Relaxed point defects in NbTaO5 (P21/m)

Each is one defect in a periodic cell, named by the atoms that it adds and removes. Nearby atoms may have rearranged, and its site needn't be the most stable one. Unless it was free, the lattice is the bulk crystal's, which may come from another functional.

One O vacancy (Nb16O79Ta16, charge +2), loosely relaxed in r2SCAN:
111
Lattice="0.0881 7.6599 -7.85 0.0881 -7.6599 -7.85 -12.9486 0 -0.0151" pbc="T T T"
O -5.003 -0.931 -13.802
O -1.204 -0.999 -13.685
O -7.561 0.957 -13.699
Nb -11.451 -2.881 -12.029
Ta -5.028 -0.952 -11.964
O -11.925 -0.915 -11.96
O -9.611 0.959 -12.024
O -11.925 2.83 -11.958
Ta -5.028 2.867 -11.964
O -9.567 -2.859 -11.794
O -5.513 -2.869 -11.819
O -0.695 -2.866 -11.757
O -7.195 -0.954 -11.776
O -3.136 -0.93 -11.756
O -5.553 0.958 -11.77
O -0.654 0.957 -11.841
O -3.136 2.847 -11.757
O -7.195 2.87 -11.776
Ta -7.679 -2.874 -11.611
Nb -1.253 -0.961 -11.591
Nb -11.458 0.957 -11.612
Ta -7.699 0.958 -11.637
Nb -1.252 2.876 -11.591
O -5.073 -4.778 -9.879
O -11.545 -2.866 -9.906
O -5.073 -0.972 -9.878
O -5.072 2.888 -9.878
O -11.544 4.784 -9.905
O -7.673 -2.874 -9.775
O -1.14 -0.912 -9.78
O -11.424 0.955 -9.837
O -7.818 0.957 -9.801
O -1.141 2.826 -9.779
O -7.673 4.789 -9.775
O -1.137 -4.85 -9.747
Nb -11.52 -6.703 -8.117
Nb -11.494 -2.878 -8.094
Nb -11.494 4.793 -8.094
Ta -5.071 -4.795 -8.043
Ta -5.055 -0.967 -8.043
Ta -5.055 2.882 -8.043
Ta -5.071 6.711 -8.043
O -5.595 -6.702 -7.904
O -7.241 -4.794 -7.85
O -3.174 -4.818 -7.884
O -9.608 -2.883 -7.879
O -5.556 -2.879 -7.863
O -0.746 -2.882 -7.882
O -7.221 -0.956 -7.859
O -3.162 -0.971 -7.88
O -11.992 -0.943 -7.904
O -5.565 0.958 -7.906
O -11.992 2.858 -7.905
O -7.221 2.871 -7.859
O -3.162 2.886 -7.879
O -9.608 4.799 -7.878
O -5.556 4.794 -7.863
O -0.746 4.797 -7.881
O -3.173 6.734 -7.886
Nb -11.485 0.957 -7.835
O -9.614 0.959 -7.814
O -0.747 0.957 -7.839
O -7.241 6.709 -7.85
Ta -7.754 -6.702 -7.675
O -0.675 -6.702 -7.737
O -11.961 -4.817 -7.747
Ta -7.721 -2.873 -7.686
Nb -1.278 -0.96 -7.654
Ta -7.693 0.958 -7.686
Nb -1.278 2.875 -7.654
Ta -7.72 4.789 -7.686
O -11.961 6.732 -7.744
O -9.69 -6.702 -7.615
Nb -1.295 -4.774 -7.648
Nb -1.295 6.689 -7.648
O -5.092 -4.812 -5.952
O -11.578 -2.785 -5.983
O -5.087 -0.935 -5.952
O -5.087 2.852 -5.952
O -11.579 4.699 -5.983
O -11.624 0.959 -5.943
O -7.716 0.957 -5.854
O -1.29 -4.748 -5.835
O -7.726 -2.864 -5.85
O -1.226 -0.968 -5.839
O -1.225 2.881 -5.838
O -7.726 4.778 -5.85
Nb -11.539 -2.865 -4.18
Ta -5.098 -0.961 -4.114
Nb -11.533 0.957 -4.086
Ta -5.099 2.876 -4.114
O -5.601 -2.875 -3.969
O -9.653 0.958 -4.009
O -9.655 -2.884 -3.944
O -0.783 -2.879 -3.907
O -7.266 -0.952 -3.918
O -3.206 -0.968 -3.911
O -12.038 -0.941 -3.926
O -5.612 0.958 -3.932
O -0.784 0.957 -3.93
O -12.037 2.855 -3.925
O -7.266 2.868 -3.917
O -3.206 2.885 -3.912
Ta -7.767 -2.87 -3.761
Ta -7.755 0.958 -3.753
Nb -1.317 -0.956 -3.717
Nb -1.318 2.872 -3.717
O -5.162 -0.965 -2.029
O -11.503 0.958 -2.036
O -1.224 -0.897 -1.898
O -7.902 0.957 -1.912

One Ta vacancy (Nb16O80Ta15, charge -5), loosely relaxed in r2SCAN:
111
Lattice="0.0881 7.6599 -7.85 0.0881 -7.6599 -7.85 -12.9486 0 -0.0151" pbc="T T T"
O -5.002 -0.967 -13.768
O -11.571 0.959 -13.791
O -1.173 -1.001 -13.651
O -7.636 0.952 -13.592
Nb -11.46 -2.87 -11.983
Nb -11.466 0.958 -11.973
Ta -5.022 -0.954 -11.937
Ta -7.681 0.956 -11.852
Ta -5.022 2.865 -11.937
O -9.564 -2.875 -11.791
O -5.489 -2.874 -11.793
O -11.978 -0.962 -11.774
O -3.123 -0.977 -11.76
O -5.464 0.955 -11.767
O -0.759 0.958 -11.774
O -11.979 2.879 -11.773
O -3.124 2.89 -11.761
O -0.711 -2.873 -11.746
O -7.144 -0.986 -11.722
O -9.62 0.96 -11.735
O -7.144 2.896 -11.723
Ta -7.664 -2.875 -11.647
Nb -1.234 -0.958 -11.572
Nb -1.234 2.874 -11.572
O -5.058 -4.784 -9.891
O -11.515 -2.881 -9.89
O -5.014 -0.962 -9.862
O -11.614 0.959 -9.862
O -5.014 2.873 -9.862
O -11.515 4.8 -9.89
O -7.691 -2.894 -9.794
O -7.694 0.951 -9.758
O -7.691 4.803 -9.794
O -1.213 -4.785 -9.742
O -1.207 -0.951 -9.75
O -1.208 2.866 -9.75
Nb -11.405 -6.7 -8.051
Nb -11.495 -2.92 -8.062
Nb -11.495 4.838 -8.062
Ta -5.18 -4.853 -8.026
Ta -5.055 -0.964 -8.011
Nb -11.507 0.959 -8.028
Ta -5.054 2.874 -8.011
Ta -5.18 6.763 -8.026
O -9.687 -6.694 -7.941
O -4.91 -6.704 -7.859
O -12.074 -4.784 -7.86
O -7.102 -4.732 -7.856
O -9.607 -2.898 -7.863
O -0.749 -2.856 -7.856
O -5.514 -2.827 -7.852
O -12.007 -0.974 -7.855
O -7.188 -0.982 -7.857
O -9.642 0.959 -7.86
O -5.526 0.955 -7.866
O -12.007 2.891 -7.856
O -7.188 2.892 -7.858
O -5.513 4.738 -7.853
O -9.606 4.814 -7.863
O -0.748 4.773 -7.856
O -7.102 6.642 -7.856
O -12.071 6.703 -7.859
O -1.075 -6.702 -7.811
O -3.207 -4.453 -7.829
O -3.148 -0.92 -7.847
Ta -7.707 0.956 -7.84
O -0.776 0.958 -7.825
O -3.147 2.834 -7.847
O -3.206 6.367 -7.829
Ta -7.679 -2.946 -7.713
Ta -7.679 4.857 -7.713
Nb -1.389 -4.771 -7.634
Nb -1.26 -0.967 -7.634
Nb -1.259 2.885 -7.634
Nb -1.388 6.689 -7.634
O -11.568 -2.881 -5.951
O -11.567 4.799 -5.951
O -5.091 -4.782 -5.918
O -5.043 -0.959 -5.93
O -11.653 0.959 -5.94
O -7.702 0.953 -5.948
O -5.043 2.871 -5.931
O -1.263 -4.745 -5.801
O -7.731 -2.896 -5.844
O -1.259 -0.989 -5.811
O -1.258 2.904 -5.811
O -7.73 4.805 -5.845
Nb -11.548 -2.875 -4.133
Ta -5.099 -0.96 -4.08
Nb -11.534 0.957 -4.082
Ta -5.099 2.87 -4.08
O -12.071 -0.969 -3.954
O -7.234 -0.984 -3.988
O -9.669 0.957 -3.977
O -5.543 0.955 -3.988
O -12.071 2.885 -3.953
O -7.234 2.894 -3.99
O -9.652 -2.871 -3.942
O -5.577 -2.875 -3.943
O -0.799 -2.872 -3.896
O -3.202 -0.989 -3.909
O -0.868 0.958 -3.941
O -3.202 2.902 -3.911
Ta -7.753 -2.874 -3.797
Ta -7.745 0.956 -3.816
Nb -1.313 -0.954 -3.705
Nb -1.313 2.87 -3.705
O -11.74 0.959 -2.091
O -7.641 0.955 -2.072
O -5.146 -0.964 -2.04
O -1.298 -0.96 -1.891

One Ta vacancy (Nb16O80Ta15, charge -4, atomic moments summing to 0.8 μB), loosely relaxed in r2SCAN:
111
Lattice="0.0881 7.6599 -7.85 0.0881 -7.6599 -7.85 -12.9486 0 -0.0151" pbc="T T T"
O -4.998 -0.989 -13.79
O -11.567 0.957 -13.8
O -1.178 -1.023 -13.66
O -7.894 0.957 -13.585
Nb -11.46 -2.875 -11.987
Ta -5.011 -0.969 -11.963
Nb -11.458 0.956 -11.985
Ta -5.011 2.883 -11.963
O -5.547 0.957 -11.883
O -9.558 -2.875 -11.804
O -5.479 -2.87 -11.789
O -11.968 -0.96 -11.782
O -3.122 -0.937 -11.773
O -9.572 0.957 -11.816
O -0.727 0.956 -11.792
O -11.969 2.873 -11.782
O -3.122 2.851 -11.773
O -0.705 -2.873 -11.733
O -7.147 -0.972 -11.729
O -7.147 2.887 -11.73
Ta -7.667 -2.88 -11.633
Nb -1.223 -0.955 -11.585
Ta -7.647 0.957 -11.622
Nb -1.223 2.869 -11.585
O -5.053 -4.786 -9.903
O -11.491 -2.877 -9.893
O -5.034 -0.89 -9.889
O -11.534 0.957 -9.872
O -5.035 2.807 -9.889
O -11.491 4.791 -9.893
O -1.223 -4.805 -9.754
O -7.694 -2.868 -9.786
O -1.211 -0.93 -9.763
O -7.761 0.957 -9.758
O -1.211 2.839 -9.763
O -7.694 4.782 -9.786
Nb -11.493 -2.927 -8.066
Nb -11.493 4.839 -8.065
Nb -11.414 -6.703 -8.05
Ta -5.165 -4.844 -8.048
Ta -5.051 -0.954 -8.036
Nb -11.499 0.956 -8.028
Ta -5.052 2.868 -8.035
Ta -5.165 6.758 -8.048
O -9.689 -6.703 -7.941
O -4.909 -6.703 -7.854
O -12.077 -4.788 -7.866
O -0.742 -2.854 -7.884
O -5.519 -2.808 -7.895
O -12.005 -0.971 -7.865
O -7.207 -0.957 -7.855
O -3.152 -0.915 -7.866
O -5.561 0.958 -7.857
O -3.152 2.83 -7.866
O -12.005 2.884 -7.864
O -7.207 2.872 -7.855
O -5.52 4.723 -7.895
O -0.742 4.766 -7.884
O -12.077 6.701 -7.866
O -1.13 -6.703 -7.798
O -7.094 -4.724 -7.836
O -3.209 -4.422 -7.845
O -9.602 -2.917 -7.844
O -9.621 0.957 -7.837
O -0.753 0.956 -7.818
O -9.602 4.829 -7.844
O -3.209 6.336 -7.844
O -7.094 6.639 -7.837
Ta -7.677 -2.941 -7.699
Ta -7.707 0.957 -7.679
Ta -7.677 4.856 -7.699
Nb -1.396 -4.769 -7.645
Nb -1.256 -0.971 -7.647
Nb -1.256 2.884 -7.646
Nb -1.396 6.683 -7.645
O -11.574 -2.878 -5.954
O -11.574 4.792 -5.954
O -5.086 -4.754 -5.94
O -5.066 -0.95 -5.946
O -11.589 0.957 -5.934
O -7.712 0.957 -5.867
O -5.066 2.866 -5.946
O -1.267 -4.727 -5.81
O -7.698 -2.869 -5.834
O -1.265 -1.007 -5.825
O -1.265 2.917 -5.825
O -7.698 4.785 -5.834
Nb -11.548 -2.872 -4.137
Ta -5.091 -0.955 -4.099
Nb -11.514 0.956 -4.073
Ta -5.091 2.869 -4.099
O -9.646 -2.872 -3.954
O -12.068 -0.968 -3.957
O -5.558 0.957 -3.974
O -0.85 0.956 -3.967
O -12.068 2.881 -3.957
O -5.567 -2.875 -3.939
O -0.793 -2.874 -3.883
O -7.239 -0.974 -3.939
O -3.2 -0.973 -3.933
O -9.642 0.956 -3.91
O -7.239 2.889 -3.941
O -3.2 2.888 -3.932
Ta -7.755 -2.865 -3.783
Nb -1.305 -0.949 -3.717
Ta -7.726 0.957 -3.68
Nb -1.305 2.864 -3.717
O -5.141 -0.957 -2.053
O -11.747 0.957 -2.09
O -1.311 -0.944 -1.904
O -7.616 0.958 -1.948

One Nb vacancy (Nb15O80Ta16, charge -5), loosely relaxed in r2SCAN:
111
Lattice="0.0881 7.6599 -7.85 0.0881 -7.6599 -7.85 -12.9486 0 -0.0151" pbc="T T T"
O -11.555 0.96 -13.894
O -4.998 -0.98 -13.813
O -1.183 -0.987 -13.69
O -7.523 0.957 -13.743
Nb -11.503 -2.784 -11.995
Ta -4.897 -0.969 -11.941
Ta -4.896 2.884 -11.94
O -9.548 -2.852 -11.792
O -5.508 -2.884 -11.793
O -0.743 -2.92 -11.795
O -3.092 -1.286 -11.786
O -12.099 -0.997 -11.802
O -7.127 -0.953 -11.787
O -9.488 0.958 -11.752
O -5.195 0.957 -11.814
O -1.384 0.957 -11.8
O -12.097 2.911 -11.801
O -7.127 2.868 -11.787
O -3.091 3.2 -11.786
Ta -7.771 0.958 -11.671
Ta -7.683 -2.83 -11.644
Nb -1.097 -0.897 -11.55
Nb -1.095 2.811 -11.55
O -5.059 -4.783 -9.863
O -11.482 -2.833 -9.881
O -5.052 -0.962 -9.862
O -5.053 2.878 -9.862
O -11.482 4.747 -9.88
O -7.656 -2.859 -9.78
O -11.721 0.956 -9.76
O -7.656 4.773 -9.78
O -1.257 -4.777 -9.744
O -1.206 -0.967 -9.723
O -7.558 0.957 -9.741
O -1.205 2.878 -9.723
Nb -11.511 -2.871 -8.062
Nb -11.511 4.784 -8.062
Ta -5.033 -4.783 -8.002
Ta -5.042 -0.957 -8.017
Nb -11.51 0.957 -8.025
Ta -5.042 2.871 -8.017
Ta -5.033 6.698 -8.002
O -9.541 -6.704 -7.899
O -5.497 -6.702 -7.881
O -0.817 -6.703 -7.856
O -12.049 -4.759 -7.933
O -7.211 -4.781 -7.873
O -3.166 -4.758 -7.865
O -9.588 -2.877 -7.87
O -5.539 -2.871 -7.88
O -3.174 -0.985 -7.861
O -9.574 0.957 -7.869
O -5.493 0.957 -7.853
O -3.174 2.9 -7.862
O -9.588 4.791 -7.87
O -5.539 4.786 -7.88
O -12.049 6.674 -7.932
O -7.211 6.695 -7.873
O -3.166 6.674 -7.865
Nb -11.484 -6.703 -7.782
O -0.759 -2.87 -7.846
O -12.039 -0.983 -7.802
O -7.212 -0.966 -7.843
Ta -7.716 0.957 -7.782
O -0.81 0.957 -7.799
O -12.039 2.897 -7.801
O -7.212 2.881 -7.842
O -0.759 4.784 -7.844
Ta -7.695 -6.702 -7.742
Ta -7.715 -2.874 -7.723
Ta -7.715 4.789 -7.723
Nb -1.247 -4.791 -7.642
Nb -1.255 -0.956 -7.641
Nb -1.255 2.872 -7.641
Nb -1.247 6.707 -7.642
O -5.086 -4.764 -5.963
O -11.528 -2.911 -5.978
O -11.526 4.826 -5.977
O -7.701 -2.885 -5.87
O -5.1 -0.974 -5.946
O -11.623 0.957 -5.87
O -7.653 0.957 -5.879
O -5.099 2.89 -5.946
O -7.701 4.799 -5.87
O -1.271 -4.762 -5.84
O -1.319 -0.964 -5.829
O -1.32 2.873 -5.829
Nb -11.591 -2.962 -4.146
Ta -5.092 -0.968 -4.087
Ta -5.092 2.883 -4.087
Nb -11.552 0.957 -3.974
O -5.571 0.958 -3.958
O -9.636 -2.893 -3.942
O -5.595 -2.861 -3.943
O -0.83 -2.826 -3.945
O -12.091 -0.993 -3.941
O -7.274 -0.974 -3.938
O -3.228 -0.926 -3.929
O -9.604 0.956 -3.948
O -0.837 0.956 -3.923
O -3.228 2.841 -3.929
O -12.092 2.907 -3.943
O -7.275 2.889 -3.938
Ta -7.771 -2.915 -3.794
Ta -7.753 0.957 -3.836
Nb -1.295 -0.963 -3.713
Nb -1.295 2.877 -3.713
O -11.648 0.96 -2.051
O -5.147 -0.961 -2.013
O -7.679 0.957 -1.959
O -1.345 -0.974 -1.894

One Nb vacancy (Nb15O80Ta16, charge -4, atomic moments summing to 0.9 μB), loosely relaxed in r2SCAN:
111
Lattice="0.0881 7.6599 -7.85 0.0881 -7.6599 -7.85 -12.9486 0 -0.0151" pbc="T T T"
O -10.992 0.956 -13.931
O -4.998 -0.978 -13.814
O -7.568 0.957 -13.762
O -1.218 -1.052 -13.66
Nb -11.509 -2.791 -11.98
Ta -4.92 -0.965 -11.945
O -9.546 0.959 -11.86
Ta -4.92 2.88 -11.945
O -5.515 -2.878 -11.799
O -9.56 -2.839 -11.794
O -3.106 -1.237 -11.762
O -12.107 -1.009 -11.824
O -7.15 -0.953 -11.803
O -5.294 0.958 -11.82
O -1.313 0.956 -11.827
O -12.106 2.921 -11.822
O -7.149 2.869 -11.803
O -3.105 3.151 -11.762
O -0.751 -2.936 -11.719
Ta -7.692 -2.836 -11.651
Ta -7.773 0.958 -11.737
Nb -1.117 -0.902 -11.531
Nb -1.116 2.816 -11.53
O -5.063 -4.778 -9.87
O -11.498 -2.859 -9.862
O -5.066 -0.957 -9.865
O -5.065 2.874 -9.865
O -11.498 4.772 -9.862
O -7.668 -2.868 -9.79
O -11.671 0.954 -9.842
O -7.676 0.957 -9.814
O -7.668 4.782 -9.79
O -1.244 -4.877 -9.708
O -1.2 -0.938 -9.706
O -1.201 2.847 -9.705
Nb -11.532 0.956 -8.111
O -9.508 -6.699 -8.038
Ta -5.041 -4.784 -8.01
Nb -11.511 -2.867 -8.044
Ta -5.054 -0.954 -8.021
Ta -5.054 2.87 -8.021
Nb -11.511 4.78 -8.044
Ta -5.041 6.7 -8.01
Nb -11.504 -6.703 -7.867
O -5.484 -6.702 -7.882
O -12.059 -4.765 -7.853
O -7.207 -4.779 -7.88
O -3.168 -4.768 -7.864
O -9.598 -2.881 -7.861
O -5.545 -2.865 -7.883
O -0.774 -2.868 -7.857
O -7.228 -0.961 -7.87
O -3.179 -0.957 -7.854
O -9.601 0.958 -7.903
O -5.538 0.958 -7.882
O -7.228 2.877 -7.87
O -3.179 2.873 -7.853
O -9.598 4.797 -7.861
O -5.545 4.782 -7.883
O -0.775 4.781 -7.857
O -12.059 6.677 -7.851
O -7.208 6.695 -7.88
O -3.168 6.685 -7.865
Ta -7.71 -6.701 -7.789
O -12.042 -0.972 -7.82
Ta -7.741 0.958 -7.791
O -0.78 0.956 -7.777
O -12.042 2.885 -7.822
O -0.735 -6.704 -7.689
Ta -7.718 -2.875 -7.729
Ta -7.718 4.791 -7.729
Nb -1.263 -4.774 -7.609
Nb -1.269 -0.956 -7.62
Nb -1.269 2.871 -7.619
Nb -1.263 6.689 -7.608
O -5.086 -4.764 -5.964
O -11.566 -2.85 -5.961
O -5.105 -0.969 -5.952
O -5.105 2.887 -5.952
O -11.565 4.761 -5.961
O -7.705 -2.877 -5.879
O -11.515 0.957 -5.858
O -7.694 0.957 -5.907
O -7.706 4.792 -5.879
O -1.305 -4.699 -5.81
O -1.298 -0.968 -5.807
O -1.297 2.877 -5.807
Nb -11.597 -2.957 -4.13
Ta -5.097 -0.969 -4.093
Ta -5.097 2.885 -4.093
O -7.276 -0.972 -3.957
Nb -11.552 0.956 -4.028
O -5.568 0.958 -3.981
O -7.276 2.887 -3.957
O -9.647 -2.906 -3.944
O -5.603 -2.866 -3.949
O -0.838 -2.812 -3.87
O -12.089 -0.969 -3.896
O -3.227 -0.928 -3.921
O -9.603 0.958 -3.911
O -0.796 0.956 -3.926
O -3.227 2.843 -3.922
O -12.089 2.881 -3.895
Ta -7.78 -2.908 -3.801
Ta -7.752 0.958 -3.844
Nb -1.304 -0.954 -3.679
Nb -1.304 2.867 -3.678
O -5.152 -0.965 -2.02
O -11.498 0.956 -1.962
O -7.609 0.957 -1.983
O -1.331 -0.876 -1.858

One interstitial O atom (Nb16O81Ta16, charge -2), loosely relaxed in r2SCAN:
113
Lattice="0.0881 7.6599 -7.85 0.0881 -7.6599 -7.85 -12.9486 0 -0.0151" pbc="T T T"
O -5.017 -1.005 -13.775
O -11.472 0.932 -13.789
O -7.628 0.907 -13.683
O -1.161 -0.964 -13.639
Nb -11.462 0.961 -11.977
Nb -11.462 -2.864 -11.941
Ta -5.007 -0.989 -11.928
Ta -5.011 2.841 -11.934
O -9.55 -2.882 -11.8
O -5.509 -2.906 -11.781
O -7.18 -0.993 -11.758
O -3.126 -0.968 -11.778
O -9.56 0.945 -11.776
O -5.505 0.923 -11.782
O -7.182 2.838 -11.773
O -11.974 2.882 -11.803
O -0.714 -2.866 -11.711
O -11.981 -0.95 -11.741
O -0.715 0.966 -11.75
O -3.129 2.869 -11.743
Ta -7.677 -2.904 -11.614
Ta -7.678 0.926 -11.618
Nb -1.227 -0.948 -11.533
Nb -1.229 2.879 -11.544
O -5.054 -4.827 -9.869
O -5.044 -1.001 -9.868
O -11.52 1.002 -9.881
O -5.063 2.84 -9.86
O -11.519 4.786 -9.876
O -11.446 -2.879 -9.84
O -7.705 -2.913 -9.764
O -7.673 0.921 -9.774
O -7.684 4.743 -9.792
O -1.238 -4.81 -9.73
O -1.249 -0.917 -9.728
O -1.203 2.893 -9.731
Nb -11.491 -6.669 -8.058
Nb -11.493 0.917 -8.059
Nb -11.515 4.781 -8.056
Ta -5.074 -4.792 -8.012
Nb -11.131 -2.885 -8.025
Ta -5.074 -1.034 -8.012
Ta -5.055 2.822 -8.01
Ta -5.053 6.674 -8.01
O -5.532 -6.747 -7.861
O -9.581 -4.089 -7.871
O -5.571 -2.913 -7.857
O -9.567 -1.706 -7.859
O -12.055 -0.93 -7.872
O -5.531 0.923 -7.861
O -9.601 1.123 -7.851
O -5.545 4.749 -7.863
O -12.04 6.699 -7.859
O -9.603 -6.925 -7.846
O -0.764 -6.711 -7.819
O -7.167 -4.856 -7.829
O -12.064 -4.818 -7.846
O -3.17 -4.788 -7.835
O -0.763 -2.875 -7.832
O -7.158 -0.969 -7.836
O -3.167 -1.012 -7.822
O -0.766 0.964 -7.816
O -7.203 2.832 -7.839
O -12.038 2.879 -7.837
O -3.168 2.85 -7.84
O -9.605 4.763 -7.848
O -0.761 4.787 -7.819
O -7.203 6.662 -7.844
O -3.167 6.678 -7.831
Ta -7.734 -6.715 -7.688
Ta -8.022 -2.909 -7.723
Ta -7.734 0.89 -7.689
Ta -7.717 4.749 -7.703
Nb -1.244 -4.752 -7.611
Nb -1.244 -1.003 -7.612
Nb -1.261 2.856 -7.608
Nb -1.258 6.711 -7.607
O -11.541 -2.859 -5.975
O -5.08 -4.837 -5.92
O -7.793 -2.912 -5.856
O -5.085 -0.988 -5.92
O -11.562 0.978 -5.941
O -5.101 2.841 -5.924
O -11.563 4.812 -5.913
O -1.269 -4.785 -5.788
O -1.252 -0.95 -5.789
O -7.717 0.917 -5.835
O -1.262 2.893 -5.79
O -7.711 4.748 -5.849
Nb -11.558 -2.865 -4.152
Ta -5.099 -0.989 -4.085
Nb -11.55 0.966 -4.129
Ta -5.095 2.841 -4.077
O -5.603 -2.906 -3.951
O -9.667 -2.874 -3.912
O -0.797 -2.867 -3.906
O -12.063 -0.955 -3.935
O -7.268 -0.991 -3.917
O -3.216 -0.969 -3.902
O -9.648 0.95 -3.929
O -5.594 0.925 -3.933
O -0.802 0.961 -3.898
O -7.271 2.841 -3.912
O -12.07 2.877 -3.919
O -3.215 2.862 -3.919
Ta -7.775 -2.904 -3.805
Ta -7.766 0.926 -3.768
Nb -1.317 -0.95 -3.694
Nb -1.314 2.877 -3.684
O -5.143 -1.006 -2.01
O -11.602 0.956 -2.031
O -1.302 -0.964 -1.882
O -7.763 0.913 -1.924

One interstitial Ta atom (Nb16O80Ta17, charge +5), loosely relaxed in r2SCAN:
113
Lattice="0.0881 7.6599 -7.85 0.0881 -7.6599 -7.85 -12.9486 0 -0.0151" pbc="T T T"
O -4.931 -0.977 -13.774
O -8.136 1.505 -13.79
O -1.286 -0.969 -13.675
O -10.933 1.569 -13.715
O -11.956 -0.927 -12.075
Nb -11.484 -2.914 -12.049
Ta -5.007 -0.979 -11.928
O -7.218 -0.95 -11.925
Nb -11.453 0.94 -11.892
O -3.136 2.847 -11.851
Ta -5.018 2.858 -11.941
O -9.582 -2.906 -11.777
O -5.55 -2.883 -11.766
O -5.56 0.942 -11.845
O -0.677 0.951 -11.818
Ta -7.713 -2.882 -11.739
O -0.679 -2.876 -11.745
O -3.135 -0.971 -11.643
O -9.566 0.815 -11.618
Ta -7.678 0.934 -11.558
O -11.98 2.867 -11.61
O -7.201 2.859 -11.635
Nb -1.24 -0.964 -11.547
Nb -1.25 2.855 -11.541
O -11.475 -2.598 -9.907
O -11.556 0.824 -9.911
O -11.546 4.981 -9.903
O -4.985 -4.796 -9.829
O -7.744 -2.69 -9.781
O -5.177 -0.954 -9.836
O -5.014 2.871 -9.849
O -1.276 -4.8 -9.728
O -1.052 -0.942 -9.743
O -7.606 0.848 -9.747
O -1.282 2.863 -9.737
O -7.608 4.909 -9.742
Nb -11.551 -6.719 -8.157
Nb -11.551 -2.822 -8.152
O -12.028 -4.775 -8.055
Nb -11.493 0.979 -8.072
Nb -11.493 4.81 -8.065
O -9.611 -6.083 -7.981
O -7.172 -4.781 -8.03
Ta -5.009 -4.78 -7.989
O -9.604 -3.467 -7.992
Ta -5.027 -0.921 -7.998
O -3.155 -0.945 -7.951
O -11.992 2.892 -8.027
Ta -5.033 2.882 -8.004
Ta -5.029 6.686 -7.998
O -3.158 6.747 -7.961
Ta -7.665 -6.697 -7.923
Ta -7.657 -2.857 -7.934
O -9.596 0.994 -7.924
O -7.243 2.881 -7.909
O -9.596 4.793 -7.907
O -5.616 -6.702 -7.825
O -0.659 -6.7 -7.793
O -5.611 -2.86 -7.834
O -0.659 -2.846 -7.811
O -5.574 0.962 -7.84
O -0.715 0.965 -7.82
O -3.164 2.899 -7.755
O -5.573 4.798 -7.843
O -0.717 4.813 -7.834
O -3.142 -4.761 -7.737
O -11.91 -0.959 -7.659
O -7.299 -0.974 -7.655
Ta -7.723 0.987 -7.704
Ta -7.723 4.78 -7.703
Nb -1.242 -4.769 -7.608
Nb -1.277 -0.916 -7.626
Nb -1.264 2.893 -7.611
O -11.909 6.741 -7.634
O -7.3 6.738 -7.642
Nb -1.282 6.698 -7.625
Ta -9.61 -4.76 -6.398
O -8.209 -3.388 -5.953
O -11.522 1.137 -6
O -11.536 4.619 -5.994
O -5.201 -4.787 -5.937
O -11.042 -3.416 -5.906
O -5.029 -0.951 -5.922
O -5.19 2.868 -5.915
O -1.108 -4.773 -5.812
O -1.359 -0.954 -5.825
O -7.757 1.062 -5.837
O -1.143 2.884 -5.809
O -7.744 4.682 -5.838
O -12.028 -1.011 -4.226
Nb -11.575 0.963 -4.21
O -7.335 -0.993 -4.077
Ta -5.099 -0.965 -4.077
Ta -5.102 2.858 -4.078
Nb -11.556 -2.899 -4.036
O -5.653 -2.879 -3.986
O -3.216 2.843 -3.981
O -0.765 -2.884 -3.946
O -9.674 0.937 -3.923
Ta -7.806 0.938 -3.885
O -5.65 0.942 -3.92
O -0.765 0.941 -3.915
O -9.658 -2.99 -3.753
O -3.228 -0.987 -3.797
O -12.033 2.861 -3.794
O -7.318 2.862 -3.787
Ta -7.768 -2.886 -3.701
Nb -1.331 -0.974 -3.699
Nb -1.335 2.859 -3.688
O -11.573 0.694 -2.055
O -5.275 -0.957 -1.986
O -1.141 -0.952 -1.895
O -7.842 0.782 -1.921
